Relaxed point defects in ZnZrN2 (P3m1)

Each is one defect in a periodic cell, named by the atoms that it adds and removes. Nearby atoms may have rearranged, and its site needn't be the most stable one. Unless it was free, the lattice is the bulk crystal's, which may come from another functional.

N in place of one Zr atom (N37Zn18Zr17, charge -3), loosely relaxed in r2SCAN:
72
Lattice="9.8368 0 0 4.9184 8.5189 0 0 0 10.5485" pbc="T T T"
Zn 4.91 2.859 0.019
Zn 6.536 5.656 0.001
Zn 13.1 5.663 0.01
Zn 9.816 0.224 0.075
Zn 8.332 2.813 0.074
Zn 11.299 2.802 0.083
N 1.718 0.939 0.902
N 8.09 0.945 0.905
N 9.816 3.986 0.927
N 4.906 0.976 0.956
N 3.253 3.831 0.984
N 6.555 3.826 0.971
N 4.905 6.656 0.952
N 8.174 6.709 0.955
N 11.466 6.718 0.957
Zr 6.581 7.616 2.171
Zr 13.033 7.616 2.165
Zr 3.174 1.958 2.329
Zr 6.608 1.976 2.346
Zr 11.403 4.7 2.345
Zr 9.808 7.646 2.336
Zr 8.179 4.711 2.363
Zr 4.87 4.784 2.423
N 3.234 0.04 3.31
N 6.567 0.043 3.305
N 4.876 2.88 3.306
N 9.812 5.748 3.326
N 6.493 5.819 3.315
N 13.113 5.807 3.321
N 9.831 0.159 3.426
N 9.755 1.422 3.39
N 1.85 3.036 3.434
N 7.787 3.128 3.505
Zn 8.814 2.487 4.954
Zn 4.994 2.843 5.222
Zn 3.257 5.629 5.245
Zn 6.619 5.566 5.221
Zn 9.861 5.63 5.244
Zn 8.209 8.481 5.234
Zn 11.526 8.495 5.228
Zn 1.732 2.768 5.293
Zn 4.979 8.3 5.356
N 4.945 0.951 6.233
N 8.205 6.601 6.248
N 1.664 0.894 6.279
N 8.252 0.891 6.26
N 3.304 3.775 6.314
N 9.884 3.757 6.26
N 4.933 6.557 6.341
N 11.498 6.61 6.255
N 6.507 3.811 6.358
Zr 9.821 1.846 7.643
Zr 3.275 1.865 7.634
Zr 6.56 1.885 7.554
Zr 8.172 4.659 7.574
Zr 9.84 7.529 7.574
Zr 4.915 4.696 7.655
Zr 11.462 4.681 7.654
Zr 6.557 7.527 7.674
Zr 13.106 7.535 7.667
N 11.467 8.509 8.55
N 1.643 2.807 8.632
N 4.933 2.789 8.613
N 8.21 2.814 8.604
N 6.592 5.65 8.616
N 9.831 5.67 8.559
N 13.09 5.662 8.625
N 4.93 8.497 8.641
N 8.228 8.487 8.571
Zn 3.31 0.079 10.505
Zn 6.505 0.105 10.486
Zn 9.804 5.752 10.506

N in place of one Zr atom (N37Zn18Zr17, charge -5), loosely relaxed in r2SCAN:
72
Lattice="9.8368 0 0 4.9184 8.5189 0 0 0 10.5485" pbc="T T T"
Zn 4.921 2.845 0.063
Zn 8.333 2.81 0.089
Zn 11.347 2.809 0.09
Zn 6.59 5.721 0.074
Zn 13.105 5.717 0.07
Zn 9.839 0.303 0.16
N 1.827 0.942 0.791
N 8.019 0.943 0.787
N 9.845 3.943 0.88
N 8.233 6.687 0.931
N 11.467 6.679 0.942
N 4.926 0.955 0.951
N 3.28 3.817 0.969
N 6.587 3.816 0.96
N 4.93 6.62 0.977
Zr 3.16 1.927 2.335
Zr 6.658 1.924 2.329
Zr 11.437 4.679 2.35
Zr 9.825 7.607 2.272
Zr 6.46 7.698 2.329
Zr 13.195 7.703 2.327
Zr 8.214 4.662 2.359
Zr 4.906 4.775 2.428
N 9.841 0.505 2.762
N 3.282 0.033 3.321
N 6.559 0.033 3.32
N 4.917 2.839 3.289
N 6.595 5.663 3.31
N 9.838 5.727 3.321
N 13.088 5.663 3.317
N 1.829 2.99 3.42
N 8.003 2.977 3.422
N 4.909 7.932 3.731
Zn 4.92 2.848 5.202
Zn 3.285 5.666 5.221
Zn 6.562 5.675 5.216
Zn 9.839 5.665 5.224
Zn 8.174 8.513 5.226
Zn 11.505 8.515 5.224
Zn 8.252 2.809 5.261
Zn 11.424 2.8 5.256
Zn 9.84 0.014 5.481
N 4.929 0.978 6.244
N 1.645 0.968 6.313
N 8.207 0.971 6.32
N 3.307 3.804 6.323
N 6.551 3.808 6.323
N 9.846 3.796 6.286
N 8.187 6.632 6.253
N 11.508 6.632 6.256
N 4.931 6.597 6.397
Zr 3.267 1.895 7.635
Zr 6.538 1.895 7.629
Zr 8.175 4.717 7.635
Zr 11.465 4.719 7.634
Zr 9.822 7.562 7.561
Zr 9.821 1.893 7.707
Zr 4.905 4.727 7.673
Zr 6.536 7.548 7.7
Zr 13.103 7.547 7.691
N 8.23 8.514 8.537
N 11.443 8.514 8.538
N 4.917 2.825 8.634
N 8.191 2.858 8.62
N 11.483 2.857 8.621
N 6.579 5.677 8.647
N 9.837 5.702 8.553
N 13.095 5.676 8.645
N 9.836 0.012 8.653
Zn 3.345 0.011 10.494
Zn 6.501 0.008 10.495
Zn 9.842 5.733 10.522

N in place of one Zr atom (N37Zn18Zr17, charge -2, atomic moments summing to 0.7 μB), loosely relaxed in r2SCAN:
72
Lattice="9.8368 0 0 4.9184 8.5189 0 0 0 10.5485" pbc="T T T"
Zn 4.924 2.84 0.016
Zn 9.841 0.21 0.054
Zn 8.36 2.783 0.084
Zn 11.328 2.78 0.081
N 1.743 0.912 0.895
N 8.117 0.911 0.897
N 9.845 3.954 0.927
N 4.926 6.643 0.948
N 8.199 6.682 0.941
N 11.481 6.678 0.936
N 4.927 0.946 0.955
N 3.281 3.803 0.98
N 6.577 3.799 0.978
Zr 6.649 7.556 2.084
Zr 13.014 7.552 2.094
Zr 3.206 1.927 2.334
Zr 6.636 1.921 2.33
Zr 8.228 4.647 2.372
Zr 11.431 4.647 2.361
Zr 4.912 4.748 2.435
Zr 9.828 7.609 2.365
N 9.851 1.323 3.341
N 4.928 2.845 3.306
N 9.842 5.715 3.328
N 6.547 5.784 3.296
N 13.136 5.787 3.299
N 8.155 8.516 3.299
N 11.52 8.51 3.298
N 9.835 0.124 3.441
N 7.94 2.991 3.447
N 1.919 3.008 3.452
Zn 4.921 2.833 5.222
Zn 6.596 5.671 5.218
Zn 9.841 5.668 5.249
Zn 13.088 5.663 5.22
Zn 8.183 8.514 5.226
Zn 11.499 8.515 5.225
Zn 8.243 2.817 5.29
Zn 11.432 2.812 5.289
Zn 4.922 8.441 5.43
N 4.929 0.964 6.239
N 1.64 0.94 6.273
N 8.214 0.944 6.275
N 3.3 3.802 6.308
N 6.555 3.806 6.307
N 9.844 3.789 6.29
N 4.932 6.606 6.287
N 8.198 6.63 6.253
N 11.494 6.629 6.256
Zr 3.26 1.893 7.617
Zr 6.541 1.892 7.613
Zr 4.902 4.719 7.607
Zr 8.177 4.704 7.639
Zr 11.456 4.704 7.641
Zr 9.816 7.554 7.566
Zr 9.817 1.878 7.674
Zr 6.548 7.549 7.67
Zr 13.091 7.551 7.66
N 1.64 2.834 8.629
N 4.917 2.834 8.604
N 8.195 2.837 8.63
N 6.564 5.674 8.607
N 9.834 5.697 8.571
N 13.106 5.675 8.603
N 4.918 8.514 8.626
N 8.213 8.518 8.559
N 11.455 8.516 8.557
Zn 3.349 0.079 10.487
Zn 6.514 0.086 10.485
Zn 3.306 5.6 10.533
Zn 6.545 5.596 10.535
Zn 9.837 5.722 10.518

N in place of one Zr atom (N37Zn18Zr17, charge -4, atomic moments summing to 0.7 μB), loosely relaxed in r2SCAN:
72
Lattice="9.8368 0 0 4.9184 8.5189 0 0 0 10.5485" pbc="T T T"
Zn 4.936 2.821 0.031
Zn 3.295 5.677 0.014
Zn 9.872 0.2 0.084
Zn 8.364 2.78 0.112
Zn 11.38 2.788 0.09
N 1.811 0.908 0.827
N 4.961 0.948 0.923
N 8.137 0.906 0.894
N 9.877 3.939 0.898
N 4.962 6.581 0.878
N 8.254 6.646 0.865
N 11.516 6.661 0.935
N 3.296 3.795 0.964
N 6.606 3.78 0.95
Zr 6.616 7.551 2.103
Zr 8.248 4.643 2.343
Zr 11.469 4.655 2.337
Zr 9.885 7.579 2.26
Zr 13.198 7.653 2.279
Zr 3.181 1.879 2.359
Zr 6.66 1.9 2.376
Zr 4.929 4.73 2.367
N 5.201 8.47 3.15
N 6.463 0.019 3.317
N 4.926 2.84 3.29
N 3.331 5.739 3.294
N 6.576 5.715 3.273
N 9.865 5.682 3.306
N 8.248 8.503 3.276
N 1.83 2.958 3.404
N 8.001 2.999 3.433
N 9.089 0.342 3.827
Zn 3.253 0.012 5.183
Zn 6.555 0.049 5.22
Zn 4.928 2.869 5.207
Zn 6.564 5.712 5.191
Zn 9.837 5.69 5.212
Zn 13.11 5.732 5.21
Zn 8.235 2.811 5.277
Zn 11.406 2.841 5.252
Zn 9.825 0.087 5.542
N 8.191 6.656 6.23
N 11.494 6.675 6.245
N 1.642 0.989 6.286
N 4.918 1.005 6.252
N 3.287 3.837 6.288
N 6.543 3.837 6.302
N 9.834 3.808 6.289
N 4.922 6.677 6.291
N 8.153 1.03 6.429
Zr 3.254 1.923 7.607
Zr 4.888 4.746 7.61
Zr 11.46 4.748 7.627
Zr 8.167 4.751 7.609
Zr 9.808 7.592 7.551
Zr 6.533 1.922 7.665
Zr 9.795 1.938 7.743
Zr 6.538 7.588 7.661
Zr 13.069 7.595 7.686
N 3.293 0.028 8.533
N 9.83 5.729 8.536
N 6.506 0.019 8.581
N 9.835 0.027 8.638
N 4.881 2.885 8.612
N 11.48 2.887 8.628
N 6.558 5.711 8.581
N 13.095 5.707 8.6
N 8.18 2.907 8.659
Zn 3.393 0.044 10.475
Zn 6.566 0.012 10.529
Zn 6.603 5.615 10.524
Zn 9.87 5.722 10.496

Zn in place of one N atom (N35Zn19Zr18, charge +1), loosely relaxed in r2SCAN:
72
Lattice="9.8368 0 0 4.9184 8.5189 0 0 0 10.5485" pbc="T T T"
Zn 8.185 2.851 0.002
Zn 6.563 5.669 0.004
Zn 9.897 5.714 0.039
Zn 13.106 5.683 0.032
Zn 11.464 8.506 0.04
Zn 11.43 3.167 0.097
Zn 8.465 8.292 0.092
N 4.983 0.947 0.987
N 8.192 0.959 1.015
N 6.558 3.789 1.015
N 3.314 3.869 0.995
N 9.803 3.903 1.039
N 8.273 6.541 1.043
N 4.926 6.612 1.025
N 11.511 6.651 1.074
Zr 3.234 1.869 2.211
Zr 6.503 1.884 2.382
Zr 9.76 1.949 2.351
Zr 4.879 4.684 2.38
Zr 8.191 4.722 2.356
Zr 6.559 7.471 2.375
Zr 11.453 4.74 2.468
Zr 9.827 7.548 2.48
Zr 13.093 7.558 2.466
N 0.058 0.035 3.274
N 3.247 0.016 3.316
N 1.64 2.807 3.309
N 4.854 2.796 3.326
N 6.562 0.01 3.404
N 8.18 2.822 3.354
N 3.286 5.681 3.404
N 6.539 5.662 3.361
N 9.834 5.68 3.423
Zn 0.029 0.018 5.217
Zn 3.292 0.001 5.247
Zn 1.649 2.848 5.242
Zn 6.558 0.007 5.33
Zn 4.934 2.836 5.26
Zn 8.18 2.849 5.279
Zn 3.287 5.672 5.331
Zn 6.564 5.65 5.281
Zn 9.847 5.683 5.349
N 4.923 0.949 6.305
N 8.223 0.949 6.289
N 1.654 0.963 6.265
N 3.284 3.793 6.302
N 6.562 3.79 6.278
N 9.852 3.791 6.31
N 8.212 6.644 6.309
N 11.495 6.642 6.348
N 4.931 6.657 6.288
Zr 3.293 1.902 7.569
Zr 9.813 1.908 7.566
Zr 6.56 7.539 7.565
Zr 13.099 7.561 7.639
Zr 6.551 1.892 7.668
Zr 4.916 4.719 7.659
Zr 8.192 4.729 7.666
Zr 11.474 4.728 7.71
Zr 9.832 7.576 7.712
N 6.583 0.012 8.645
N 4.918 2.842 8.615
N 8.212 2.839 8.617
N 3.301 5.698 8.638
N 6.56 5.697 8.617
N 9.833 5.681 8.647
N 0.072 0.041 8.692
N 3.237 0.031 8.679
N 1.645 2.795 8.671
Zn 1.62 0.928 9.989
Zn 4.957 2.859 10.544
Zn 14.342 8.275 10.547

Zn in place of one N atom (N35Zn19Zr18, charge +3), loosely relaxed in r2SCAN:
72
Lattice="9.8368 0 0 4.9184 8.5189 0 0 0 10.5485" pbc="T T T"
Zn 11.484 3.266 0.012
Zn 9.877 5.699 0.033
Zn 13.094 5.696 0.035
Zn 8.567 8.311 0.013
Zn 14.402 8.315 0.018
Zn 11.48 8.488 0.035
N 4.946 0.95 1.027
N 8.177 0.954 1.026
N 3.298 3.812 1.03
N 6.565 3.793 1.02
N 9.827 3.809 1.047
N 4.913 6.607 1.032
N 8.212 6.609 1.049
N 11.485 6.633 1.077
Zr 8.198 4.731 2.337
Zr 3.356 1.935 2.404
Zr 6.548 1.884 2.355
Zr 9.748 1.936 2.403
Zr 4.904 4.729 2.353
Zr 6.552 7.472 2.403
Zr 11.466 4.74 2.482
Zr 9.84 7.556 2.479
Zr 13.089 7.556 2.477
N 0.038 0.024 3.303
N 3.239 0.026 3.303
N 1.641 2.792 3.305
N 6.557 0.021 3.403
N 4.909 2.833 3.359
N 8.196 2.83 3.358
N 3.296 5.669 3.403
N 6.55 5.682 3.356
N 9.819 5.669 3.403
Zn 0.002 0.001 5.247
Zn 3.278 0.001 5.248
Zn 1.64 2.837 5.249
Zn 6.561 0.009 5.334
Zn 4.961 2.86 5.292
Zn 8.165 2.86 5.29
Zn 6.561 5.645 5.289
Zn 3.292 5.674 5.335
Zn 9.83 5.674 5.335
N 8.21 0.946 6.294
N 1.647 0.955 6.258
N 4.918 0.95 6.297
N 3.277 3.788 6.296
N 6.567 3.794 6.29
N 9.854 3.789 6.296
N 4.921 6.642 6.293
N 8.204 6.644 6.293
N 11.481 6.63 6.355
Zr 3.303 1.904 7.535
Zr 9.789 1.899 7.54
Zr 6.544 7.526 7.541
Zr 6.544 1.884 7.679
Zr 4.907 4.721 7.678
Zr 8.183 4.723 7.681
Zr 11.464 4.727 7.667
Zr 9.828 7.561 7.669
Zr 13.092 7.556 7.672
N 4.904 2.833 8.618
N 8.21 2.833 8.618
N 6.557 5.696 8.619
N 13.113 5.68 8.649
N 11.473 8.516 8.648
N 0.056 0.033 8.678
N 3.221 0.034 8.68
N 1.64 2.775 8.681
N 9.84 5.683 8.65
Zn 1.642 0.949 9.815
Zn 4.926 2.841 10.542
Zn 8.185 2.835 10.542
Zn 6.549 5.666 10.543

Zn in place of one N atom (N35Zn19Zr18, charge +5), loosely relaxed in r2SCAN:
72
Lattice="9.8368 0 0 4.9184 8.5189 0 0 0 10.5485" pbc="T T T"
Zn 9.89 5.703 0.019
Zn 13.083 5.696 0.019
Zn 11.483 8.473 0.019
N 4.926 0.961 1.017
N 8.208 0.961 1.024
N 3.288 3.78 1.023
N 6.567 3.796 1.007
N 9.843 3.78 1.032
N 4.936 6.627 1.025
N 8.198 6.631 1.031
N 11.489 6.631 1.064
Zr 6.543 1.872 2.319
Zr 4.898 4.725 2.311
Zr 8.197 4.725 2.299
Zr 9.718 1.947 2.449
Zr 6.544 7.433 2.44
Zr 3.383 1.95 2.452
Zr 11.462 4.739 2.485
Zr 9.837 7.554 2.477
Zr 13.089 7.552 2.48
N 0.04 0.02 3.286
N 3.232 0.024 3.281
N 1.641 2.788 3.289
N 6.557 0.028 3.385
N 4.925 2.841 3.362
N 8.184 2.846 3.357
N 3.304 5.66 3.386
N 6.559 5.661 3.359
N 9.813 5.667 3.384
Zn 0.005 0.002 5.221
Zn 1.637 2.833 5.223
Zn 8.191 8.518 5.218
Zn 6.564 0.032 5.312
Zn 4.986 2.884 5.284
Zn 8.137 2.883 5.281
Zn 6.556 5.607 5.281
Zn 3.305 5.671 5.313
Zn 9.82 5.671 5.312
N 1.646 0.954 6.23
N 4.916 0.946 6.28
N 8.21 0.952 6.275
N 3.273 3.793 6.286
N 6.562 3.796 6.292
N 9.851 3.795 6.283
N 4.921 6.644 6.275
N 8.205 6.645 6.281
N 11.481 6.637 6.341
Zr 3.339 1.925 7.449
Zr 9.76 1.918 7.459
Zr 6.544 7.495 7.46
Zr 11.467 4.738 7.631
Zr 13.08 7.549 7.637
Zr 9.847 7.558 7.63
Zr 6.546 1.895 7.692
Zr 4.917 4.722 7.695
Zr 8.186 4.726 7.694
N 4.894 2.83 8.603
N 8.22 2.828 8.602
N 6.558 5.71 8.603
N 9.849 5.69 8.639
N 13.106 5.69 8.638
N 11.476 8.512 8.636
N 0.065 0.042 8.679
N 3.215 0.041 8.681
N 1.642 2.774 8.672
Zn 1.643 0.955 9.489
Zn 4.924 2.836 10.525
Zn 8.194 2.835 10.524
Zn 11.481 3.367 10.494
Zn 6.559 5.681 10.523
Zn 8.668 8.259 10.493
Zn 14.297 8.255 10.496

Zn in place of one N atom (N35Zn19Zr18, charge -1), loosely relaxed in r2SCAN:
72
Lattice="9.8368 0 0 4.9184 8.5189 0 0 0 10.5485" pbc="T T T"
Zn 4.926 2.843 0.016
Zn 8.189 2.848 0.007
Zn 11.475 3.186 0.019
Zn 6.561 5.669 0.003
Zn 9.878 5.708 0.006
Zn 13.107 5.69 0.006
Zn 8.498 8.347 0.019
Zn 14.475 8.362 0.01
Zn 11.479 8.508 0.007
Zn 1.649 0.954 0.394
N 5.026 0.948 1.027
N 8.095 0.952 1.021
N 6.569 3.798 0.998
N 3.323 3.889 1.024
N 9.813 3.905 1.012
N 4.865 6.542 1.017
N 8.281 6.551 1.013
N 11.495 6.644 1.038
Zr 3.311 1.908 2.331
Zr 9.792 1.91 2.297
Zr 6.551 7.522 2.296
Zr 6.552 1.878 2.374
Zr 4.906 4.731 2.37
Zr 8.199 4.73 2.364
Zr 11.469 4.728 2.424
Zr 9.832 7.563 2.428
Zr 13.099 7.559 2.408
N 0.043 0.026 3.292
N 3.254 0.017 3.318
N 1.642 2.813 3.319
N 8.196 2.846 3.343
N 4.934 2.852 3.346
N 6.562 5.678 3.341
N 9.847 5.688 3.39
N 13.112 5.692 3.387
N 11.484 8.513 3.388
Zn 0.012 0.006 5.235
Zn 3.27 0.004 5.257
Zn 1.64 2.826 5.259
Zn 4.915 2.836 5.274
Zn 8.203 2.836 5.268
Zn 3.284 5.677 5.304
Zn 6.559 5.679 5.265
Zn 9.833 5.676 5.306
Zn 11.477 8.518 5.306
N 1.644 0.953 6.289
N 4.917 0.956 6.285
N 8.206 0.958 6.279
N 3.288 3.784 6.285
N 6.562 3.792 6.28
N 9.839 3.783 6.284
N 4.928 6.634 6.275
N 8.196 6.634 6.283
N 11.479 6.629 6.288
Zr 6.537 1.875 7.637
Zr 9.812 1.876 7.65
Zr 4.895 4.713 7.635
Zr 8.18 4.716 7.639
Zr 11.454 4.719 7.638
Zr 6.532 7.549 7.643
Zr 9.818 7.557 7.642
Zr 13.094 7.554 7.639
Zr 3.262 1.877 7.664
N 6.55 0.001 8.611
N 4.916 2.837 8.624
N 8.189 2.836 8.617
N 11.469 2.854 8.616
N 3.278 5.671 8.61
N 6.552 5.674 8.614
N 9.825 5.672 8.61
N 8.206 8.504 8.616
N 14.726 8.498 8.599

Zn in place of one N atom (N35Zn19Zr18, charge -3), loosely relaxed in r2SCAN:
72
Lattice="9.8368 0 0 4.9184 8.5189 0 0 0 10.5485" pbc="T T T"
Zn 4.932 2.845 0.019
Zn 8.18 2.857 0.011
Zn 6.562 5.669 0.006
Zn 1.641 0.964 0.403
N 5.03 0.95 0.996
N 8.098 0.966 0.994
N 6.566 3.801 0.998
N 3.33 3.895 0.994
N 9.797 3.903 0.985
N 4.873 6.547 0.99
N 8.269 6.551 0.982
N 11.493 6.644 0.985
Zr 3.243 1.884 2.231
Zr 9.858 1.883 2.212
Zr 6.554 7.607 2.204
Zr 6.554 1.892 2.409
Zr 4.914 4.737 2.399
Zr 8.187 4.733 2.388
Zr 11.466 4.726 2.383
Zr 9.816 7.579 2.374
Zr 13.116 7.577 2.386
N 4.931 2.855 3.348
N 11.479 2.879 3.316
N 6.554 5.687 3.347
N 8.224 8.514 3.313
N 14.728 8.513 3.309
N 8.19 2.848 3.353
N 9.847 5.697 3.357
N 13.107 5.699 3.365
N 11.479 8.512 3.368
Zn 1.649 2.832 5.232
Zn 4.916 8.506 5.22
Zn 8.203 8.51 5.227
Zn 4.917 2.83 5.259
Zn 8.2 2.831 5.257
Zn 3.289 5.671 5.276
Zn 6.564 5.666 5.252
Zn 9.833 5.662 5.27
Zn 11.482 8.509 5.276
N 8.198 0.949 6.269
N 1.646 0.95 6.259
N 4.927 0.955 6.271
N 3.299 3.783 6.271
N 6.568 3.786 6.299
N 9.833 3.781 6.266
N 4.932 6.615 6.267
N 8.2 6.616 6.258
N 11.483 6.623 6.25
Zr 6.54 1.877 7.621
Zr 9.82 1.879 7.615
Zr 4.896 4.71 7.628
Zr 8.177 4.711 7.632
Zr 11.457 4.724 7.619
Zr 6.536 7.551 7.606
Zr 9.826 7.551 7.611
Zr 13.096 7.558 7.629
Zr 3.257 1.868 7.654
N 8.219 8.485 8.547
N 6.555 0 8.597
N 4.922 2.832 8.618
N 8.196 2.832 8.615
N 11.465 2.862 8.559
N 3.284 5.667 8.594
N 6.556 5.675 8.607
N 9.828 5.668 8.59
N 14.735 8.496 8.555
Zn 11.488 3.178 10.512
Zn 9.877 5.707 10.541
Zn 13.106 5.702 10.545
Zn 8.477 8.378 10.509
Zn 14.479 8.365 10.51
Zn 11.487 8.513 10.546

Zn in place of one N atom (N35Zn19Zr18, charge +2, atomic moments summing to 0.6 μB), loosely relaxed in r2SCAN:
72
Lattice="9.8368 0 0 4.9184 8.5189 0 0 0 10.5485" pbc="T T T"
Zn 11.462 3.225 0.046
Zn 6.559 5.669 -0.001
Zn 9.884 5.704 0.04
Zn 13.099 5.692 0.039
Zn 8.528 8.3 0.036
Zn 14.387 8.297 0.015
Zn 11.476 8.501 0.042
N 4.958 0.949 1.008
N 8.188 0.957 1.023
N 3.305 3.837 1.014
N 6.562 3.791 1.015
N 9.822 3.851 1.043
N 4.921 6.609 1.035
N 8.238 6.585 1.044
N 11.497 6.643 1.08
Zr 3.312 1.913 2.327
Zr 8.199 4.727 2.341
Zr 6.535 1.886 2.368
Zr 9.762 1.946 2.381
Zr 4.897 4.712 2.364
Zr 6.561 7.477 2.397
Zr 11.465 4.747 2.474
Zr 9.841 7.557 2.477
Zr 13.097 7.562 2.476
N 0.049 0.031 3.293
N 3.249 0.026 3.312
N 1.646 2.805 3.309
N 4.881 2.813 3.346
N 6.562 0.018 3.405
N 8.188 2.825 3.359
N 3.295 5.677 3.405
N 6.543 5.674 3.36
N 9.829 5.679 3.411
Zn 0.008 0.004 5.236
Zn 11.477 2.844 5.247
Zn 8.199 8.516 5.25
Zn 6.56 0.006 5.334
Zn 4.948 2.845 5.279
Zn 8.162 2.85 5.286
Zn 6.556 5.642 5.285
Zn 3.285 5.673 5.333
Zn 9.835 5.676 5.339
N 4.92 0.948 6.302
N 8.211 0.945 6.293
N 1.647 0.958 6.26
N 3.278 3.79 6.3
N 6.56 3.789 6.284
N 9.846 3.788 6.299
N 4.92 6.645 6.29
N 8.204 6.639 6.299
N 11.482 6.633 6.356
Zr 3.299 1.905 7.54
Zr 9.797 1.905 7.545
Zr 6.548 7.529 7.544
Zr 6.546 1.89 7.678
Zr 4.911 4.719 7.67
Zr 8.185 4.722 7.673
Zr 11.465 4.725 7.69
Zr 9.828 7.564 7.69
Zr 13.096 7.557 7.664
N 4.905 2.834 8.618
N 8.212 2.833 8.62
N 3.286 5.683 8.648
N 6.557 5.698 8.618
N 9.831 5.679 8.65
N 0.059 0.035 8.68
N 3.223 0.032 8.675
N 6.564 0.006 8.651
N 1.639 2.779 8.676
Zn 1.64 0.945 9.851
Zn 4.939 2.848 10.543
Zn 8.185 2.842 10.547

Zn in place of one N atom (N35Zn19Zr18, charge +4, atomic moments summing to 0.5 μB), loosely relaxed in r2SCAN:
72
Lattice="9.8368 0 0 4.9184 8.5189 0 0 0 10.5485" pbc="T T T"
Zn 9.884 5.701 0.015
Zn 13.089 5.697 0.016
Zn 11.481 8.481 0.016
N 4.935 0.954 1.012
N 8.194 0.958 1.013
N 3.291 3.797 1.014
N 6.566 3.795 1.005
N 9.836 3.796 1.03
N 4.925 6.619 1.02
N 8.205 6.621 1.029
N 11.487 6.632 1.06
Zr 6.548 1.878 2.328
Zr 4.899 4.724 2.324
Zr 8.197 4.73 2.312
Zr 3.364 1.943 2.413
Zr 9.735 1.938 2.414
Zr 6.55 7.458 2.41
Zr 11.466 4.739 2.474
Zr 9.838 7.554 2.469
Zr 13.088 7.557 2.469
N 0.038 0.021 3.284
N 3.238 0.027 3.282
N 1.639 2.791 3.286
N 4.914 2.833 3.35
N 8.194 2.838 3.348
N 6.553 5.677 3.347
N 6.556 0.024 3.383
N 3.3 5.667 3.384
N 9.818 5.668 3.383
Zn 0.004 0.001 5.222
Zn 3.276 0.001 5.221
Zn 1.638 2.836 5.225
Zn 6.562 0.021 5.312
Zn 4.974 2.873 5.28
Zn 8.15 2.874 5.278
Zn 6.56 5.623 5.277
Zn 3.299 5.673 5.313
Zn 9.826 5.672 5.313
N 1.647 0.955 6.233
N 4.918 0.95 6.28
N 8.21 0.95 6.274
N 3.276 3.791 6.281
N 6.565 3.795 6.281
N 9.853 3.792 6.281
N 4.922 6.643 6.275
N 8.205 6.644 6.276
N 11.482 6.634 6.336
Zr 3.321 1.916 7.481
Zr 9.776 1.907 7.489
Zr 6.547 7.511 7.488
Zr 11.468 4.733 7.638
Zr 9.838 7.558 7.638
Zr 13.087 7.554 7.641
Zr 6.548 1.892 7.677
Zr 4.914 4.721 7.678
Zr 8.183 4.726 7.678
N 4.9 2.83 8.603
N 8.218 2.832 8.601
N 6.557 5.705 8.603
N 9.845 5.686 8.634
N 13.112 5.686 8.632
N 11.475 8.516 8.631
N 0.065 0.038 8.667
N 3.216 0.04 8.668
N 1.64 2.77 8.665
Zn 1.642 0.95 9.646
Zn 4.924 2.838 10.526
Zn 8.192 2.836 10.524
Zn 11.48 3.324 10.509
Zn 6.555 5.676 10.525
Zn 8.623 8.28 10.509
Zn 14.342 8.28 10.513

Zn in place of one N atom (N35Zn19Zr18, charge -2, atomic moments summing to 0.6 μB), relaxed in r2SCAN:
72
Lattice="9.8368 0 0 4.9184 8.5189 0 0 0 10.5485" pbc="T T T"
Zn 4.928 2.842 0.032
Zn 8.189 2.85 0.02
Zn 11.482 3.173 0.005
Zn 6.562 5.67 0.016
Zn 9.874 5.706 0.007
Zn 13.106 5.693 0.009
Zn 8.485 8.366 0.003
Zn 14.476 8.361 0.002
Zn 11.483 8.508 0.009
Zn 1.643 0.954 0.407
N 5.032 0.946 1.02
N 8.096 0.957 1.016
N 6.569 3.799 1.007
N 3.326 3.893 1.018
N 9.805 3.904 1.008
N 4.867 6.542 1.013
N 8.275 6.549 1.007
N 11.493 6.642 1.017
Zr 3.26 1.884 2.282
Zr 9.834 1.884 2.268
Zr 6.55 7.574 2.265
Zr 6.552 1.883 2.402
Zr 4.91 4.731 2.396
Zr 8.192 4.729 2.388
Zr 11.466 4.723 2.412
Zr 9.823 7.569 2.409
Zr 13.106 7.564 2.41
N 9.832 0 3.325
N 11.477 2.854 3.335
N 8.206 8.517 3.333
N 4.926 2.848 3.353
N 8.196 2.845 3.356
N 6.557 5.683 3.353
N 9.847 5.69 3.382
N 13.108 5.693 3.386
N 11.479 8.509 3.388
Zn 0.003 0 5.248
Zn 3.277 0.001 5.256
Zn 1.643 2.832 5.259
Zn 4.916 2.835 5.271
Zn 8.201 2.835 5.27
Zn 3.287 5.675 5.299
Zn 6.561 5.676 5.267
Zn 9.831 5.672 5.294
Zn 11.479 8.518 5.3
N 1.645 0.954 6.29
N 4.924 0.959 6.288
N 8.201 0.958 6.287
N 3.295 3.785 6.288
N 6.564 3.79 6.3
N 9.835 3.784 6.286
N 4.931 6.626 6.285
N 8.198 6.626 6.282
N 11.482 6.628 6.277
Zr 6.54 1.877 7.642
Zr 9.817 1.879 7.648
Zr 4.897 4.713 7.641
Zr 8.18 4.716 7.644
Zr 11.457 4.723 7.635
Zr 6.536 7.55 7.641
Zr 9.822 7.554 7.634
Zr 13.096 7.557 7.643
Zr 3.261 1.875 7.668
N 4.918 2.835 8.632
N 8.193 2.836 8.625
N 11.468 2.865 8.592
N 3.279 5.671 8.609
N 6.555 5.675 8.621
N 9.828 5.672 8.608
N 8.218 8.494 8.588
N 11.471 8.517 8.611
N 14.727 8.496 8.588
